Relaxed structures from a DFT study of the intrinsic stacking fault on (111) in a random zinc-blende Al0.5In0.5As alloy

They can include metastable forms and reference structures, such as a clean host or a free molecule. Learned potentials proposed many of the starting structures, and made any amorphous part.

The alloy (36 Al, 72 As and 36 In atoms), relaxed in r2SCAN:
144
Lattice="12.4907 -7.2115 0 0 14.4231 0 -2.0818 1.2019 20.4195" pbc="T T T"
In 6.314 -1.189 0.39
Al 10.382 -1.164 0.435
Al 12.448 2.315 0.371
Al 8.331 2.382 0.414
Al 2.05 5.998 0.426
In 10.308 5.978 0.428
In 4.194 9.543 0.423
In 2.113 13.202 0.447
Al 8.3 -4.783 0.46
In 12.43 -4.698 0.518
In 4.229 2.447 0.474
Al 6.256 5.958 0.468
As 0 9.616 2.835
As 8.421 -4.853 2.946
As 10.247 -1.222 2.934
As 8.168 2.312 2.915
As 2.086 5.877 2.899
As 6.23 -1.089 3.039
As 6.361 5.877 2.967
As 4.236 9.578 3.025
As 2.212 -1.111 3.072
As 4.148 2.393 3.12
As -0.024 2.597 3.147
As 10.291 6.081 3.052
Al 10.346 -3.541 3.819
Al 8.278 0.011 3.817
In -0.008 0.065 3.845
Al 6.216 3.548 3.845
Al 2.107 3.608 3.842
In 10.331 3.565 3.765
In -0.024 7.171 3.801
Al 8.271 7.238 3.816
In 6.322 -3.569 3.914
Al 4.213 0.036 3.908
In 4.2 7.111 3.873
In 2.111 10.811 3.882
As 10.268 -3.445 6.288
As 8.232 -0.028 6.313
As 6.114 3.5 6.334
As 2.189 3.662 6.301
As 8.152 7.32 6.293
As 4.259 -0.112 6.383
As -0.012 0.017 6.444
As 10.409 3.609 6.369
As 0.148 7.317 6.424
As 4.181 7.186 6.521
As 2.257 10.727 6.514
As 6.245 10.812 6.546
In 8.24 4.828 7.149
In 10.329 -5.914 7.217
Al 8.256 -2.345 7.204
Al 6.225 1.149 7.18
In 0.018 4.826 7.217
Al 4.168 4.803 7.201
Al 4.223 -2.42 7.301
In 2.15 1.21 7.284
In 10.398 1.171 7.276
Al 2.17 8.396 7.332
Al 6.183 8.444 7.261
In 0.079 11.97 7.299
As 8.246 -2.286 9.665
As 6.225 1.079 9.66
As 4.036 4.815 9.661
As 6.13 8.496 9.732
As 10.498 -5.886 9.848
As 4.179 -2.395 9.795
As 0.099 4.741 9.848
As 8.331 4.831 9.755
As 2.12 8.388 9.831
As 1.976 1.101 9.925
As 10.57 1.277 9.896
As 0.161 11.939 9.912
Al 6.231 -1.212 10.587
In 8.303 2.369 10.649
Al 2.081 6 10.596
In 6.171 6.016 10.605
In 10.485 6.029 10.645
Al 4.133 9.66 10.607
In 8.284 -4.728 10.654
In 10.421 -1.215 10.677
Al 0.039 2.431 10.702
In 4.149 2.382 10.653
Al 0.125 9.61 10.678
Al 2.148 13.17 10.661
As 6.355 -1.238 13.089
As 2.069 5.89 13.07
As 0.143 9.67 13.143
As 4.207 9.716 13.097
As 2.15 13.12 13.121
As -0.003 2.564 13.18
As 6.244 5.859 13.219
As 10.42 6.008 13.248
As 8.302 -4.692 13.292
As 10.269 -1.237 13.297
As 8.177 2.314 13.276
As 4.164 2.5 13.286
Al 10.386 -3.578 14.037
Al 6.23 -3.546 13.977
In 0.079 0.055 14.013
Al 2.095 3.62 14.033
In -0.014 7.2 14.008
In 4.143 7.21 13.982
Al 2.168 10.818 14.001
In 4.234 -0.014 14.068
Al 8.276 -0.015 14.063
In 10.388 3.525 14.072
Al 6.219 3.572 14.126
In 8.289 7.222 14.102
As 6.122 10.87 16.446
As 10.38 -3.601 16.483
As 8.287 0.145 16.545
As 2.214 3.564 16.527
As 2.223 10.861 16.487
As 0.179 0.072 16.626
As 6.239 3.584 16.613
As 4.121 7.044 16.595
As -0.142 7.309 16.625
As 4.235 0.01 16.718
As 10.304 3.537 16.704
As 8.313 7.048 16.719
Al 4.191 -2.374 17.411
In 8.257 -2.343 17.408
Al 2.191 1.236 17.403
Al 4.209 4.743 17.439
In 0.036 4.806 17.408
In 0.029 11.996 17.416
In 10.443 -6.027 17.458
Al 6.267 1.245 17.45
Al 10.327 1.202 17.5
Al 8.273 4.71 17.504
In 2.075 8.407 17.483
In 6.18 8.415 17.453
As 2.113 1.233 19.86
As 6.374 1.287 19.936
As 4.314 4.858 19.941
As 4.25 11.955 19.897
As 10.391 1.14 20.015
As 8.311 4.666 19.994
As 0.005 4.904 20.029
As -0.099 11.907 20.036
As 10.372 -5.967 20.072
As 8.171 -2.306 20.055
As 2.08 8.229 20.112
As 6.084 8.509 20.084

The alloy (36 Al, 72 As and 36 In atoms), relaxed in r2SCAN:
144
Lattice="12.4907 -7.2115 0 0 14.4231 0 0 -2.4038 20.4196" pbc="T T T"
In 6.288 -1.16 0.409
Al 10.418 -1.21 0.437
Al 4.177 2.385 0.412
Al 8.336 2.368 0.421
In 12.381 2.373 0.401
Al 2.032 5.944 0.398
In 6.243 5.894 0.385
In 8.374 -4.762 0.473
Al 12.471 -4.771 0.499
In 2.057 -1.088 0.478
Al 10.399 6.001 0.459
In 4.194 9.603 0.48
As 10.252 -1.284 2.932
As 4.194 2.262 2.886
As 8.439 2.286 2.93
As 10.514 5.944 2.945
As 2.074 6.021 2.857
As 12.329 -4.83 2.983
As 12.369 2.48 3.029
As 6.298 5.946 2.996
As 8.303 -4.687 3.101
As 6.228 -1.214 3.074
As 2.078 -1.006 3.116
As 4.295 9.707 3.096
Al 12.441 -7.163 3.819
Al 10.36 -3.585 3.845
Al 4.203 -0.003 3.833
Al 8.287 -0.046 3.819
In 12.409 -0.025 3.78
In 2.08 3.562 3.793
Al 10.35 3.624 3.814
In 2.069 10.89 3.835
Al 6.286 -3.553 3.927
In 6.289 3.5 3.884
In 4.197 7.199 3.888
In 8.392 7.222 3.888
As 12.354 -7.063 6.288
As 10.316 -3.628 6.332
As 8.188 -0.104 6.316
As 4.271 0.054 6.293
As 10.229 3.704 6.291
As 6.337 -3.711 6.398
As 12.489 0.009 6.38
As 2.24 3.709 6.421
As 2.065 10.833 6.436
As 6.265 3.577 6.528
As 4.346 7.117 6.517
As 8.325 7.199 6.528
Al 10.337 -5.957 7.193
Al 8.304 -2.45 7.186
In 2.101 1.219 7.214
Al 6.247 1.193 7.199
In 10.311 1.217 7.153
In 12.405 4.893 7.218
In 4.224 -2.394 7.284
In -0.001 4.778 7.274
Al 4.255 4.789 7.34
Al 8.266 4.838 7.262
In 2.167 8.365 7.295
Al 6.31 8.395 7.302
As 10.321 -5.887 9.654
As 8.305 -2.518 9.668
As 6.112 1.21 9.658
As 8.21 4.891 9.733
As 2.181 1.139 9.847
As 10.405 1.23 9.76
As 4.201 4.785 9.84
As 6.26 8.422 9.798
As 0.083 12.141 9.846
As 4.054 -2.501 9.921
As 0.161 4.886 9.894
As 2.247 8.329 9.908
Al 8.309 -4.816 10.586
Al 4.164 2.397 10.602
In 8.243 2.412 10.609
Al 6.218 6.053 10.618
In 10.363 6.098 10.647
In 0.082 9.629 10.634
Al 2.117 -1.175 10.692
In 6.226 -1.22 10.654
In 10.388 -1.232 10.654
In 0.008 2.391 10.668
Al 2.203 6.001 10.687
Al 4.228 9.57 10.658
As 8.43 -4.847 13.091
As 4.16 2.285 13.077
As 6.294 6.101 13.112
As 4.229 9.521 13.118
As 2.079 -1.046 13.165
As 8.323 2.251 13.222
As 2.217 6.049 13.154
As 0.03 9.601 13.235
As 12.346 -4.848 13.287
As 10.267 -1.292 13.282
As 6.243 -1.101 13.286
As 10.387 6.135 13.283
Al 12.48 -7.187 14.026
Al 4.166 0.013 14.028
In 2.065 3.572 14.014
In 6.23 3.597 14.026
In 10.388 3.618 14.045
Al 4.244 7.214 13.979
Al 8.314 7.27 13.993
In 2.16 10.878 14.025
In 6.311 -3.611 14.067
Al 10.352 -3.625 14.056
In 12.472 -0.08 14.101
Al 8.303 -0.038 14.126
As 12.484 -7.214 16.471
As 10.358 -3.465 16.533
As 4.268 -0.043 16.518
As 4.29 7.276 16.452
As 8.215 7.268 16.469
As 8.321 -0.026 16.613
As 10.426 3.445 16.647
As 1.932 3.668 16.633
As 2.248 10.909 16.643
As 6.306 -3.576 16.718
As 12.383 -0.06 16.742
As 6.21 3.432 16.652
In 10.378 -5.952 17.399
Al 4.26 -2.356 17.429
Al 6.268 1.092 17.439
In 4.134 4.831 17.436
In 8.32 4.792 17.44
In 2.118 8.413 17.433
Al 6.257 8.458 17.374
Al 8.35 -2.365 17.46
Al 12.4 -2.418 17.48
Al 10.337 1.142 17.486
In 2.111 1.177 17.489
In 0.015 12.011 17.483
As 6.266 8.413 19.838
As 4.172 -2.278 19.899
As 6.249 0.998 19.938
As 10.531 -5.929 20.041
As 12.468 -2.548 19.975
As 8.487 -2.348 19.953
As 10.251 1.279 19.965
As 2.085 1.146 20.148
As 4.045 4.719 20.05
As 8.408 4.772 20.068
As 12.344 4.917 20.108
As 2.055 8.444 20.055

The alloy (36 Al, 72 As and 36 In atoms), relaxed in r2SCAN:
144
Lattice="12.4907 -7.2115 0 0 14.4231 0 2.0818 1.2019 20.422" pbc="T T T"
In 6.251 -1.236 0.371
In 10.471 -1.177 0.439
In 8.352 2.448 0.436
Al 12.487 2.369 0.437
Al 6.233 5.971 0.422
Al 4.159 9.556 0.423
In 8.306 9.553 0.401
In 2.023 13.223 0.427
Al 12.48 -4.798 0.49
In 4.138 2.498 0.468
Al 2.043 6.044 0.46
Al 10.42 5.961 0.477
As 12.335 2.31 2.934
As 6.264 5.85 2.895
As 4.194 9.63 2.875
As 12.592 -4.857 2.969
As 6.371 -1.119 3.012
As 10.531 5.881 2.973
As 1.916 5.989 2.954
As 8.376 9.576 3.008
As 10.391 -1.082 3.073
As 8.305 2.392 3.092
As 4.155 2.588 3.106
As 1.985 13.31 3.05
Al 12.443 0.012 3.843
In 4.178 0.068 3.845
Al 10.373 3.546 3.838
Al 6.274 3.592 3.844
Al 2.035 3.663 3.816
In 4.157 7.163 3.79
Al 12.445 7.236 3.824
In 2.013 10.789 3.756
In 10.472 -3.579 3.902
Al 8.358 0.038 3.888
In 8.363 7.11 3.868
In 6.289 10.833 3.911
As 12.397 -0.028 6.33
As 10.271 3.495 6.329
As 6.35 3.656 6.302
As 1.952 3.764 6.285
As 12.318 7.313 6.299
As 8.415 -0.113 6.371
As 4.16 0.02 6.442
As 4.318 7.315 6.418
As 2.081 10.823 6.363
As 10.408 -3.614 6.538
As 8.347 7.185 6.517
As 6.429 10.733 6.533
Al 12.422 -2.351 7.199
Al 10.38 1.145 7.182
In 2.005 1.295 7.213
In 4.184 4.827 7.222
Al 8.329 4.8 7.196
In 12.398 4.82 7.151
Al 8.394 -2.415 7.308
In 6.319 1.21 7.293
In 2.078 8.385 7.27
Al 6.338 8.394 7.332
Al 10.347 8.443 7.26
In 4.24 11.972 7.294
As 12.404 -2.284 9.661
As 10.378 1.077 9.667
As 8.192 4.812 9.656
As 10.288 8.495 9.73
As 8.34 -2.391 9.802
As 2.165 1.327 9.843
As 12.487 4.829 9.758
As 6.283 8.387 9.831
As 6.141 1.1 9.929
As 4.26 4.738 9.853
As 2.238 8.489 9.89
As 4.321 11.935 9.905
In 12.44 -4.723 10.649
Al 10.393 -1.215 10.6
Al 6.243 5.998 10.597
In 10.324 6.015 10.603
Al 8.297 9.663 10.61
In 2.159 13.241 10.628
Al 6.303 -1.253 10.662
Al 4.201 2.424 10.698
In 8.31 2.386 10.667
In 12.461 2.367 10.651
In 2.091 5.997 10.674
Al 4.285 9.605 10.67
As 6.302 -1.301 13.122
As 10.519 -1.241 13.108
As 6.242 5.886 13.071
As 4.304 9.659 13.132
As 8.373 9.725 13.101
As 4.168 2.55 13.173
As 10.399 5.866 13.217
As 2.105 13.225 13.227
As 12.464 -4.678 13.287
As 12.346 2.316 13.28
As 8.332 2.506 13.302
As 1.95 5.975 13.294
Al 10.391 -3.548 14.013
In 4.239 0.051 14.049
Al 2.073 3.627 14.015
Al 6.251 3.617 14.039
In 4.162 7.192 14.009
In 8.302 7.225 13.991
Al 6.319 10.816 13.986
In 8.385 -0.015 14.065
Al 12.447 -0.016 14.067
Al 10.392 3.583 14.137
In 12.459 7.228 14.052
In 2.069 10.748 14.054
As 10.281 -3.567 16.499
As 12.459 0.142 16.548
As 2.076 3.593 16.452
As 6.347 3.562 16.535
As 6.356 10.86 16.464
As 10.412 3.604 16.628
As 8.268 7.067 16.604
As 4.036 7.302 16.628
As 8.369 0.006 16.711
As 4.321 0.065 16.673
As 12.492 7.048 16.656
As 1.987 10.77 16.683
Al 8.308 -2.383 17.399
In 12.462 -2.361 17.383
Al 6.333 1.241 17.439
Al 10.413 1.238 17.4
Al 8.345 4.753 17.403
In 2.085 1.189 17.479
Al 12.468 4.743 17.494
In 4.176 4.809 17.452
Al 2.022 8.442 17.459
In 6.226 8.434 17.518
In 10.376 8.366 17.468
In 4.192 11.985 17.478
As 10.444 1.217 19.856
As 6.219 1.258 19.907
As 8.323 4.913 19.879
As 2.194 8.486 19.944
As 8.204 11.904 19.874
As 12.574 -2.463 20.021
As 12.633 4.854 19.98
As 14.425 -5.924 20.102
As 4.018 4.898 20.088
As 10.407 8.234 20.106
As 4.168 11.881 20.121
As 6.24 8.375 20.168

The alloy (36 Al, 72 As and 36 In atoms), relaxed in r2SCAN:
144
Lattice="12.4907 -7.2115 0 0 14.4231 0 0 -2.4038 20.4224" pbc="T T T"
In 4.212 -2.413 0.411
In 8.386 -2.41 0.425
Al 12.477 -2.389 0.429
Al 10.382 1.201 0.427
In 6.292 1.263 0.394
Al 4.167 4.84 0.375
Al 8.317 4.796 0.381
Al 2.011 8.336 0.411
In 6.249 8.399 0.438
Al 10.436 -5.997 0.479
In 2.082 1.23 0.484
In 12.387 4.764 0.452
As 4.2 4.778 2.835
As 12.369 -2.485 2.904
As 10.222 1.275 2.932
As 8.387 4.78 2.864
As 2.058 8.399 2.865
As 10.527 -5.919 2.956
As 6.241 1.063 3.031
As 6.282 8.58 3.049
As 4.312 -2.363 3.058
As 8.343 -2.401 3.085
As 2.115 1.014 3.112
As 12.337 4.871 3.092
Al 12.457 -7.189 3.847
Al 10.381 -3.608 3.83
Al 8.288 -0.037 3.848
In 12.394 0.003 3.754
In 2.083 3.568 3.817
Al 10.329 3.618 3.809
In 2.079 10.854 3.789
Al 6.305 -3.556 3.91
Al 4.212 -0.05 3.865
In 6.28 3.56 3.871
In 4.196 7.203 3.851
In 8.388 7.233 3.856
As 12.367 -7.071 6.317
As 10.313 -3.648 6.327
As 8.182 -0.108 6.344
As 4.269 0.038 6.326
As 10.229 3.689 6.298
As 6.341 -3.719 6.391
As 12.479 0.02 6.365
As 2.234 3.719 6.445
As 2.079 10.821 6.404
As 6.259 3.599 6.521
As 4.348 7.119 6.492
As 8.329 7.19 6.506
Al 10.338 -5.972 7.196
Al 8.305 -2.46 7.187
In 2.106 1.223 7.235
Al 6.244 1.206 7.198
In 10.307 1.211 7.178
In 12.417 4.872 7.213
In 4.227 -2.412 7.293
In 12.475 -2.425 7.268
Al 4.252 4.802 7.343
Al 8.27 4.836 7.259
In 2.166 8.359 7.28
Al 6.315 8.389 7.286
As 10.32 -5.898 9.658
As 8.303 -2.527 9.67
As 6.108 1.22 9.659
As 8.213 4.891 9.73
As 10.404 1.222 9.781
As 4.201 4.787 9.84
As 6.262 8.418 9.784
As 0.091 12.131 9.844
As 4.055 -2.51 9.926
As 2.182 1.138 9.866
As 0.152 4.888 9.89
As 2.246 8.326 9.895
Al 8.309 -4.823 10.589
In 6.225 -1.216 10.646
Al 4.161 2.402 10.614
In 8.241 2.415 10.611
Al 6.219 6.056 10.61
In 10.37 6.087 10.649
In 0.084 9.624 10.641
Al 2.12 -1.181 10.699
In 10.379 -1.241 10.67
In 0.003 2.393 10.668
Al 2.199 6.001 10.677
Al 4.229 9.56 10.651
As 8.436 -4.845 13.094
As 4.154 2.297 13.092
As 2.216 6.06 13.142
As 6.293 6.117 13.098
As 4.228 9.52 13.109
As 2.086 -1.049 13.175
As 8.314 2.259 13.224
As 0.023 9.607 13.241
As 12.347 -4.842 13.289
As 10.258 -1.29 13.298
As 6.238 -1.095 13.279
As 10.391 6.13 13.286
Al 12.483 -7.186 14.021
Al 4.17 0.02 14.039
In 2.057 3.592 14.022
In 6.227 3.622 14.012
Al 4.242 7.218 13.977
Al 8.318 7.268 13.986
In 2.162 10.869 14.028
In 6.31 -3.609 14.054
Al 10.356 -3.625 14.072
In 12.471 -0.078 14.092
Al 8.29 -0.03 14.131
In 10.378 3.614 14.066
As 0 -0.004 16.461
As 4.275 -0.034 16.536
As 4.285 7.276 16.453
As 8.213 7.256 16.461
As 10.366 -3.478 16.557
As 8.297 -0.017 16.618
As 6.208 3.476 16.631
As 1.921 3.7 16.644
As 2.25 10.881 16.647
As 6.301 -3.582 16.702
As 12.383 -0.064 16.728
As 10.409 3.429 16.673
In 10.372 -5.978 17.393
Al 4.258 -2.365 17.41
Al 8.34 -2.368 17.429
Al 6.263 1.159 17.432
Al 6.259 8.456 17.356
In 0.018 11.999 17.443
Al 12.39 -2.396 17.516
Al 10.339 1.107 17.481
In 2.11 1.205 17.456
In 4.133 4.841 17.455
In 8.318 4.799 17.473
In 2.11 8.387 17.454
As 6.297 8.389 19.808
As 4.175 -2.366 19.86
As 8.444 -2.357 19.895
As 6.228 1.359 19.918
As 10.541 -6.092 20.026
As 12.421 -2.423 20.028
As 10.256 1.101 19.953
As 2.081 1.334 20.091
As 4.049 4.779 20.075
As 8.453 4.765 20.108
As 12.404 4.851 20.053
As 2.06 8.275 20.08

The alloy (36 Al, 72 As and 36 In atoms), relaxed in r2SCAN:
144
Lattice="12.4907 -7.2115 0 0 14.4231 0 2.0818 1.2019 20.4199" pbc="T T T"
In 4.19 11.995 0.345
In 8.399 -2.391 0.361
Al 12.516 -2.359 0.44
Al 10.424 1.185 0.43
In 6.322 1.281 0.404
Al 8.312 4.771 0.408
Al 1.985 8.313 0.445
In 6.256 8.367 0.403
In 2.053 1.266 0.483
Al 4.162 4.81 0.451
In 12.381 4.758 0.468
Al 10.436 8.402 0.457
As 12.602 -2.31 2.926
As 10.424 1.201 2.949
As 4.193 4.621 2.943
As 8.312 4.661 2.903
As 1.94 8.318 2.918
As 10.473 8.4 2.923
As 8.359 -2.246 2.991
As 6.388 1.245 3.048
As 6.258 8.413 3.004
As 4.164 12.029 2.964
As 1.946 1.274 3.114
As 12.292 4.88 3.111
Al 8.399 0.048 3.849
Al 12.434 -0.003 3.808
In 4.17 0.064 3.84
Al 10.326 3.543 3.829
Al 2.064 3.649 3.807
Al 6.283 3.576 3.797
In 4.131 7.133 3.822
In 2.002 10.803 3.781
In 10.464 -3.56 3.859
In 8.365 7.133 3.867
Al 12.418 7.251 3.863
In 6.3 10.851 3.929
As 8.424 -0.114 6.346
As 12.377 -0.034 6.309
As 10.237 3.484 6.33
As 6.34 3.66 6.272
As 1.965 3.767 6.285
As 12.323 7.31 6.34
As 4.161 0.018 6.443
As 4.304 7.311 6.45
As 2.08 10.829 6.391
As 10.41 -3.616 6.509
As 8.352 7.189 6.52
As 6.442 10.736 6.549
Al 12.422 -2.355 7.182
Al 10.371 1.141 7.181
In 2.015 1.3 7.227
In 4.189 4.823 7.241
Al 8.31 4.803 7.193
In 12.377 4.806 7.158
Al 8.408 -2.41 7.301
In 6.326 1.214 7.271
In 2.055 8.381 7.272
Al 6.337 8.394 7.335
Al 10.349 8.45 7.266
In 4.248 11.973 7.306
As 12.404 -2.288 9.649
As 10.382 1.077 9.664
As 8.185 4.817 9.654
As 10.289 8.505 9.735
As 8.349 -2.387 9.796
As 12.479 4.826 9.767
As 6.283 8.39 9.836
As 6.145 1.101 9.911
As 2.173 1.325 9.855
As 4.266 4.737 9.868
As 2.231 8.49 9.894
As 4.327 11.938 9.915
Al 10.397 -1.214 10.594
Al 6.245 6.005 10.612
In 10.318 6.021 10.601
Al 8.296 9.667 10.613
In 2.156 13.234 10.634
In 12.448 -4.723 10.651
Al 6.313 -1.249 10.658
Al 4.21 2.421 10.705
In 8.309 2.386 10.651
In 12.457 2.366 10.665
In 2.087 5.994 10.667
Al 4.281 9.606 10.673
As 6.312 -1.301 13.117
As 10.516 -1.242 13.099
As 6.236 5.895 13.087
As 4.296 9.664 13.138
As 8.373 9.724 13.103
As 4.17 2.549 13.18
As 10.389 5.865 13.216
As 2.105 13.213 13.236
As 12.472 -4.691 13.288
As 12.332 2.31 13.293
As 8.321 2.506 13.283
As 1.938 5.968 13.287
Al 10.403 -3.551 13.994
In 4.246 0.045 14.038
Al 2.075 3.627 14.021
Al 6.254 3.621 14.04
In 4.141 7.195 14.008
In 8.303 7.228 14.011
Al 6.32 10.818 13.985
In 8.391 -0.005 14.067
Al 12.438 -0.025 14.069
Al 10.37 3.58 14.128
In 12.457 7.213 14.059
In 2.055 10.738 14.076
As 10.31 -3.56 16.472
As 2.091 3.599 16.462
As 6.363 3.573 16.536
As 6.368 10.87 16.464
As 12.447 0.125 16.551
As 10.376 3.602 16.614
As 8.283 7.089 16.631
As 4.007 7.311 16.625
As 8.385 0.028 16.717
As 4.346 0.056 16.661
As 12.497 7.03 16.665
As 1.964 10.755 16.71
Al 8.345 -2.367 17.353
In 12.474 -2.371 17.412
In 2.109 1.174 17.434
Al 6.343 1.252 17.435
Al 10.428 1.253 17.417
In 4.201 4.821 17.439
Al 8.34 4.776 17.436
Al 12.419 4.713 17.486
Al 1.984 8.422 17.487
In 6.204 8.435 17.486
In 10.404 8.394 17.461
In 4.181 11.976 17.451
As 8.384 -2.444 19.8
As 6.257 1.263 19.895
As 10.546 1.274 19.878
As 8.3 4.975 19.922
As 14.492 -5.982 20.041
As 14.511 1.178 19.986
As 12.337 4.695 19.965
As 12.656 -2.486 20.055
As 4.173 4.955 20.067
As 10.542 8.339 20.092
As 6.113 8.356 20.117
As 4.118 11.85 20.076

The alloy (36 Al, 72 As and 36 In atoms), relaxed in r2SCAN:
144
Lattice="12.4907 -7.2115 0 0 14.4231 0 -2.0818 1.2019 20.4211" pbc="T T T"
In 4.19 -2.402 0.37
In 8.4 -2.394 0.387
Al 10.396 1.167 0.389
In 6.292 1.273 0.429
In 12.425 4.736 0.382
Al 4.16 4.817 0.433
Al 8.269 4.809 0.434
Al 2.017 8.325 0.4
In 6.249 8.374 0.437
Al 10.395 -6 0.498
In 2.109 1.258 0.474
Al 0.014 4.807 0.459
As 10.283 1.114 2.871
As 4.168 4.66 2.92
As 8.137 4.884 2.94
As 2.082 8.384 2.854
As 10.261 -5.926 2.979
As 8.438 -2.308 3.028
As 4.215 -2.241 2.999
As 0.023 4.634 2.952
As -0.017 12.011 2.995
As 2.231 1.236 3.103
As 6.274 1.209 3.086
As 6.299 8.415 3.05
Al 10.4 -3.58 3.809
Al 8.309 0.012 3.841
In -0.026 0.069 3.808
Al 2.123 3.582 3.798
Al 6.196 3.576 3.836
In 10.297 3.59 3.762
In -0.023 7.153 3.808
Al 8.282 7.232 3.821
In 6.295 -3.54 3.928
Al 4.235 0.039 3.902
In 4.161 7.134 3.864
In 2.145 10.809 3.869
As 10.3 -3.469 6.289
As 8.235 -0.032 6.335
As 6.089 3.506 6.335
As 2.182 3.664 6.274
As 8.177 7.296 6.309
As 4.264 -0.118 6.385
As -0.011 0.019 6.418
As 10.388 3.615 6.374
As 0.145 7.317 6.437
As 4.172 7.195 6.517
As 2.281 10.723 6.507
As 6.247 10.812 6.56
In 10.342 -5.929 7.241
Al 8.276 -2.359 7.194
Al 6.221 1.152 7.184
In 0.026 4.824 7.232
Al 4.149 4.811 7.193
In 8.221 4.814 7.181
Al 6.193 8.435 7.246
Al 4.231 -2.419 7.318
In 2.15 1.215 7.264
In 10.396 1.177 7.284
Al 2.168 8.4 7.34
In 0.083 11.967 7.262
As 8.248 -2.292 9.658
As 6.22 1.081 9.667
As 4.023 4.819 9.655
As 6.129 8.492 9.721
As 4.177 -2.392 9.806
As 8.318 4.826 9.784
As 2.116 8.393 9.838
As 10.497 -5.893 9.865
As 1.973 1.102 9.905
As 10.563 1.28 9.902
As 0.1 4.741 9.861
As 0.163 11.935 9.882
Al 6.234 -1.215 10.588
In 4.141 2.386 10.646
Al 2.08 6.006 10.607
In 6.155 6.019 10.611
In 10.493 6.015 10.639
Al 4.138 9.659 10.606
In 8.278 -4.729 10.655
In 10.417 -1.216 10.676
Al 0.043 2.425 10.7
In 8.296 2.363 10.672
Al 0.118 9.614 10.677
Al 2.139 13.174 10.652
As 6.359 -1.245 13.094
As 2.076 5.899 13.082
As 0.133 9.67 13.142
As 4.218 9.717 13.095
As 2.14 13.125 13.11
As 0.008 2.554 13.175
As 6.236 5.864 13.225
As 10.436 5.994 13.242
As 8.309 -4.694 13.293
As 10.269 -1.241 13.295
As 8.173 2.309 13.3
As 4.159 2.504 13.279
Al 6.238 -3.551 13.993
Al 10.403 -3.586 14.022
In 4.228 -0.012 14.048
In 0.076 0.054 14.039
Al 2.092 3.624 14.033
In -0.019 7.199 14.008
In 4.145 7.223 14.009
Al 2.167 10.818 13.971
Al 8.276 -0.025 14.076
In 10.381 3.523 14.099
Al 6.207 3.577 14.131
In 8.304 7.213 14.074
As 2.215 10.868 16.446
As 10.412 -3.61 16.463
As 2.194 3.577 16.527
As 6.135 10.865 16.471
As 8.278 0.128 16.56
As 6.207 3.598 16.618
As 4.121 7.08 16.627
As -0.159 7.315 16.626
As 4.214 0.017 16.695
As 0.159 0.072 16.66
As 10.282 3.543 16.738
As 8.337 7.035 16.684
Al 4.176 -2.367 17.369
In 8.301 -2.371 17.404
Al 2.179 1.248 17.399
Al 6.244 1.244 17.414
In 0.033 4.823 17.436
Al 4.173 4.768 17.438
In 0.032 11.981 17.409
In 10.423 -6.015 17.483
Al 10.311 1.203 17.509
Al 8.238 4.719 17.51
In 2.049 8.436 17.467
In 6.235 8.398 17.456
As 2.107 1.254 19.848
As 4.214 11.985 19.827
As 6.346 1.263 19.872
As 4.131 4.964 19.928
As 8.478 -2.49 20.041
As 10.355 1.158 20.018
As 8.147 4.709 19.994
As 0 11.849 20.022
As 10.322 -5.953 20.102
As 0.009 4.95 20.065
As 1.969 8.355 20.092
As 6.365 8.356 20.084
